Relaxed surfaces of NiIn (P6/mmm)

Miller indices refer to the conventional cell with roughly a = 5.2 Å, c = 4.3 Å. A slab's termination, or an adsorbate's site, needn't be the most stable one. Unless it was free, the lattice is the bulk crystal's, which may come from another functional.

A (0001) slab (6 In and 6 Ni atoms), relaxed in r2SCAN with the first 6 atoms held:
12
Lattice="5.2178 0 0 -2.6089 4.5188 0 0 0 20.8368" pbc="T T F"
In 2.609 1.506 5.869
In 0 3.013 5.869
In 0 0 8.086
Ni 2.609 0 8.086
Ni -1.304 2.259 8.086
Ni 1.304 2.259 8.086
In 2.609 1.506 10.251
In 0 3.013 10.251
Ni 2.609 0 12.346
Ni -1.304 2.259 12.346
Ni 1.304 2.259 12.346
In 0 0 12.667

A (0001) slab with H added as an adsorbate (1 H, 18 In and 18 Ni atoms), relaxed in r2SCAN with the first 18 atoms held:
37
Lattice="0 9.0375 0 -7.8267 4.5188 0 0 0 20.8368" pbc="T T F"
In -2.609 1.506 5.869
In -5.218 3.013 5.869
In 0 3.013 5.869
In -5.218 6.025 5.869
In 0 6.025 5.869
In -2.609 7.531 5.869
In 0 0 8.086
Ni -3.913 2.259 8.086
Ni -1.304 2.259 8.086
Ni -5.218 4.519 8.086
In -2.609 4.519 8.086
Ni 0 4.519 8.086
Ni -6.522 6.778 8.086
Ni -3.913 6.778 8.086
Ni -1.304 6.778 8.086
In -5.218 9.038 8.086
Ni -2.609 9.038 8.086
Ni -6.522 11.297 8.086
In -5.218 6.025 10.246
In 0 6.025 10.246
In -2.609 1.506 10.255
In -5.205 3.005 10.255
In -0.013 3.005 10.255
In -2.609 7.546 10.255
Ni -5.209 4.515 12.337
Ni -0.009 4.515 12.337
Ni -6.53 6.772 12.337
Ni -3.914 6.788 12.337
Ni -1.304 6.788 12.337
Ni -6.514 11.291 12.337
Ni -3.916 2.261 12.396
Ni -1.302 2.261 12.396
Ni -2.609 9.035 12.396
In -7.809 4.508 12.67
In -2.609 4.54 12.67
In -5.236 9.027 12.67
H -2.609 1.506 13.147

A (0001) slab with S added as an adsorbate (18 In, 18 Ni and 1 S atoms), relaxed in r2SCAN with the first 18 atoms held:
37
Lattice="0 9.0375 0 -7.8267 4.5188 0 0 0 20.8368" pbc="T T F"
In -2.609 1.506 5.869
In -5.218 3.013 5.869
In 0 3.013 5.869
In -5.218 6.025 5.869
In 0 6.025 5.869
In -2.609 7.531 5.869
In 0 0 8.086
Ni -3.913 2.259 8.086
Ni -1.304 2.259 8.086
Ni -5.218 4.519 8.086
In -2.609 4.519 8.086
Ni 0 4.519 8.086
Ni -6.522 6.778 8.086
Ni -3.913 6.778 8.086
Ni -1.304 6.778 8.086
In -5.218 9.038 8.086
Ni -2.609 9.038 8.086
Ni -6.522 11.297 8.086
In -2.587 1.519 10.245
In -5.218 3.013 10.235
In -5.24 6.038 10.245
In 0 6 10.245
In -2.609 7.531 10.235
In 0 3.013 10.29
Ni -3.907 2.267 12.333
Ni -5.227 4.52 12.333
Ni -3.92 6.786 12.333
Ni -1.308 6.769 12.333
Ni -2.599 9.039 12.333
Ni -6.519 11.288 12.333
Ni -1.349 2.233 12.453
Ni 0 4.571 12.453
Ni -6.477 6.752 12.453
In -2.651 4.543 12.63
In 0 8.989 12.63
In -5.176 9.062 12.63
S 0 3.013 13.919
